Relaxed structures: C2/m Ni3Sn4(001) on Pm-3m BaSnO3(100)

2 cells of Ni3Sn4(001) on 3 of BaSnO3(100), with [010] along [010]; the film is strained by +2.1% and +1.9% in the plane and −1.4% along its normal. The learned potential PET-MAD placed the film on the substrate, for up to three pairs of terminations. DFT then relaxed up to 6 Å on each side of the interface, with the rest of the substrate held and the rest of the film rigid, and the same atoms of each slab alone.

The interface (15 Ba, 18 Ni, 45 O and 39 Sn atoms), relaxed in r2SCAN+rVV10:
117
Lattice="4.1233 0 0 0 12.3698 0 0 0 48" pbc="T T F"
O 2.059 2.06 7.173
O 2.059 6.183 7.173
O 2.059 10.307 7.173
Ba 0.001 -0.001 7.297
Ba 0.001 4.122 7.297
Ba 0.001 8.245 7.297
O 0 2.06 9.233
Sn 2.061 2.059 9.212
O 2.062 4.122 9.233
O 0 6.183 9.233
Sn 2.061 6.183 9.212
O 2.062 8.245 9.233
O 0 10.306 9.233
Sn 2.061 10.306 9.212
O 2.062 12.368 9.233
O 2.061 2.062 11.283
Ba 4.121 4.12 11.312
O 2.061 6.185 11.283
Ba 4.121 8.244 11.312
O 2.061 10.309 11.283
Ba 4.121 12.367 11.312
O 2.062 0 13.346
O 0 2.062 13.346
Sn 2.062 2.062 13.346
O 2.062 4.123 13.346
O 0 6.185 13.346
Sn 2.062 6.185 13.346
O 2.062 8.246 13.346
O 0 10.308 13.346
Sn 2.062 10.308 13.346
Ba 0 0 15.408
O 2.062 2.062 15.408
Ba 0 4.123 15.408
O 2.062 6.185 15.408
Ba 0 8.246 15.408
O 2.062 10.308 15.408
O 2.062 0 17.469
O 0 2.062 17.469
Sn 2.062 2.062 17.469
O 2.062 4.123 17.469
O 0 6.185 17.469
Sn 2.062 6.185 17.469
O 2.062 8.246 17.469
O 0 10.308 17.469
Sn 2.062 10.308 17.469
Ba 0 0 19.531
O 2.062 2.062 19.531
Ba 0 4.123 19.531
O 2.062 6.185 19.531
Ba 0 8.246 19.531
O 2.062 10.308 19.531
O 2.06 0.005 21.622
O 4.12 2.05 21.597
Sn 2.058 2.09 21.587
O 2.061 4.138 21.584
O 0 6.197 21.612
Sn 2.062 6.185 21.598
O 2.062 8.244 21.582
O 0 10.325 21.603
Sn 2.061 10.298 21.584
Ba 4.118 0.037 23.566
O 2.05 2.196 23.651
Ba 4.117 4.168 23.733
O 2.063 6.186 23.677
Ba 0.002 8.202 23.663
O 2.064 10.192 23.651
O 2.057 12.338 25.328
O 0.004 6.223 25.548
Sn 2.039 1.957 25.688
Sn 2.066 10.392 25.67
O 4.099 2.045 25.772
Sn 2.066 6.247 25.773
O 2.07 8.359 25.829
O 2.071 4.17 25.994
O 0.005 10.3 26.026
Ni 2.083 7.918 27.843
Ni 0.086 1.927 27.909
Sn 2.11 3.647 28.099
Sn 0.021 9.541 28.073
Sn 2.125 0.293 28.483
Sn 0.023 6.418 28.456
Ni 2.087 10.273 29.342
Ni 0.039 4.141 29.487
Sn 0.045 1.703 30.386
Sn 2.09 7.876 30.391
Sn 0.033 10.806 31
Ni 2.099 0.11 31.122
Sn 2.095 4.643 31.063
Ni 0.03 6.333 31.142
Ni 0.032 0.547 32.747
Ni 2.094 6.732 32.747
Sn 2.095 2.286 32.858
Sn 0.033 8.471 32.858
Sn 0.033 5.159 33.477
Sn 2.094 11.344 33.477
Ni 0.033 2.792 34.412
Ni 2.095 8.977 34.412
Sn 0.032 0.431 35.346
Sn 2.094 6.615 35.346
Sn 2.095 3.304 35.962
Sn 0.033 9.489 35.962
Ni 0.032 5.042 36.075
Ni 2.094 11.226 36.075
Ni 2.093 5.448 37.686
Ni 0.032 11.633 37.686
Sn 2.093 0.943 37.856
Sn 0.031 7.128 37.856
Sn 0.031 3.85 38.354
Sn 2.093 10.035 38.354
Ni 0.031 1.425 39.397
Ni 2.093 7.61 39.397
Sn 2.089 5.261 40.408
Sn 0.028 11.446 40.408
Sn 2.091 2.085 40.841
Ni 0.027 3.645 40.781
Sn 0.03 8.27 40.841
Ni 2.089 9.83 40.781

The strained slab of C2/m Ni3Sn4(001) alone (18 Ni and 24 Sn atoms), relaxed in r2SCAN+rVV10:
42
Lattice="4.1233 0 0 0 12.3698 0 0 0 25.92" pbc="T T F"
Sn 2.088 3.555 6.547
Sn 0.026 9.741 6.547
Ni 0.026 2.017 6.586
Ni 2.087 8.202 6.586
Sn 2.088 0.379 6.96
Sn 0.026 6.564 6.96
Ni 0.026 4.202 7.981
Ni 2.088 10.386 7.982
Sn 0.026 1.788 9.005
Sn 2.088 7.973 9.005
Sn 2.088 4.699 9.513
Sn 0.026 10.883 9.513
Ni 2.088 0.185 9.658
Ni 0.026 6.37 9.658
Ni 0.026 0.594 11.294
Ni 2.088 6.779 11.294
Sn 2.089 2.333 11.405
Sn 0.027 8.518 11.405
Sn 0.027 5.206 12.024
Sn 2.088 11.391 12.024
Ni 0.027 2.84 12.959
Ni 2.089 9.025 12.959
Sn 0.026 0.478 13.893
Sn 2.088 6.663 13.893
Sn 2.089 3.352 14.509
Sn 0.027 9.537 14.509
Ni 0.026 5.089 14.622
Ni 2.088 11.274 14.622
Ni 2.087 5.496 16.233
Ni 0.026 11.681 16.233
Sn 2.087 0.991 16.403
Sn 0.025 7.176 16.403
Sn 0.025 3.898 16.901
Sn 2.087 10.082 16.901
Ni 0.025 1.473 17.944
Ni 2.087 7.657 17.944
Sn 2.083 5.308 18.956
Sn 0.022 11.493 18.956
Ni 0.021 3.692 19.328
Ni 2.083 9.877 19.328
Sn 2.086 2.132 19.388
Sn 0.024 8.317 19.388

The interface (15 Ba, 18 Ni, 45 O and 39 Sn atoms), relaxed in r2SCAN+rVV10:
117
Lattice="4.1233 0 0 0 12.3698 0 0 0 48" pbc="T T F"
Sn 2.06 2.06 7.032
O 4.122 2.059 7.014
O 2.064 4.122 7.014
Sn 2.06 6.184 7.032
O 4.122 6.182 7.014
O 2.064 8.245 7.014
Sn 2.06 10.307 7.032
O 4.122 10.306 7.014
O 2.064 12.368 7.014
Ba 4.122 4.12 9.005
Ba 4.122 8.243 9.005
Ba 4.122 12.366 9.005
O 2.062 2.061 9.058
O 2.062 6.184 9.058
O 2.062 10.307 9.058
O 0.001 2.061 11.114
Sn 2.062 2.06 11.12
O 2.064 4.122 11.115
O 0.001 6.185 11.114
Sn 2.062 6.183 11.12
O 2.064 8.245 11.115
O 0.001 10.308 11.114
Sn 2.062 10.306 11.12
O 2.064 12.368 11.115
Ba 0 0 13.175
O 2.062 2.062 13.175
Ba 0 4.123 13.175
O 2.062 6.185 13.175
Ba 0 8.246 13.175
O 2.062 10.308 13.175
O 2.062 0 15.236
O 0 2.062 15.236
Sn 2.062 2.062 15.236
O 2.062 4.123 15.236
O 0 6.185 15.236
Sn 2.062 6.185 15.236
O 2.062 8.246 15.236
O 0 10.308 15.236
Sn 2.062 10.308 15.236
Ba 0 0 17.298
O 2.062 2.062 17.298
Ba 0 4.123 17.298
O 2.062 6.185 17.298
Ba 0 8.246 17.298
O 2.062 10.308 17.298
O 2.062 0 19.36
O 0 2.062 19.36
Sn 2.062 2.062 19.36
O 2.062 4.123 19.36
O 0 6.185 19.36
Sn 2.062 6.185 19.36
O 2.062 8.246 19.36
O 0 10.308 19.36
Sn 2.062 10.308 19.36
Ba 0 0.002 21.402
O 2.062 2.016 21.44
Ba 0 4.105 21.373
O 2.062 6.203 21.393
Ba 0 8.266 21.383
O 2.062 10.342 21.447
O 2.062 4.101 23.401
O 0.001 6.183 23.358
Sn 2.062 6.186 23.42
O 0.001 2.047 23.516
Sn 2.062 2.064 23.528
O 2.062 8.277 23.459
Sn 2.062 10.309 23.533
O 0.001 10.322 23.556
O 2.062 12.368 23.568
Ba 0 4.203 25.324
Ba 0.001 0.025 25.447
O 2.062 6.165 25.419
Ba 0.001 8.1 25.39
O 2.063 2.126 25.641
O 2.063 10.324 25.686
Ni 2.066 2.168 27.72
Sn 2.065 9.967 27.895
Ni 0.004 8.434 28.249
Sn 0.006 3.711 28.54
Sn 2.066 6.845 28.585
Sn 0.005 0.658 28.693
Ni 0.004 10.635 29.426
Ni 2.067 4.538 29.712
Sn 2.067 2.084 30.502
Sn 0.005 8.306 30.66
Sn 2.067 11.186 31.064
Ni 0.005 0.505 31.276
Sn 0.005 5.042 31.27
Ni 2.067 6.719 31.299
Ni 2.067 0.939 32.923
Ni 0.005 7.124 32.923
Sn 0.006 2.679 33.034
Sn 2.067 8.864 33.034
Sn 2.067 5.551 33.654
Sn 0.005 11.736 33.654
Ni 2.067 3.185 34.589
Ni 0.006 9.37 34.589
Sn 2.067 0.823 35.522
Sn 0.005 7.008 35.522
Sn 0.006 3.697 36.138
Sn 2.068 9.882 36.138
Ni 2.066 5.434 36.251
Ni 0.005 11.619 36.251
Ni 0.004 5.841 37.862
Ni 2.066 12.026 37.862
Sn 0.004 1.336 38.033
Sn 2.066 7.521 38.033
Sn 2.065 4.243 38.53
Sn 0.004 10.428 38.53
Ni 2.066 1.818 39.573
Ni 0.004 8.003 39.573
Sn 0 5.653 40.585
Sn 2.062 11.838 40.585
Sn 0.003 2.477 41.018
Ni 2.062 4.037 40.957
Sn 2.064 8.662 41.018
Ni 0 10.222 40.957
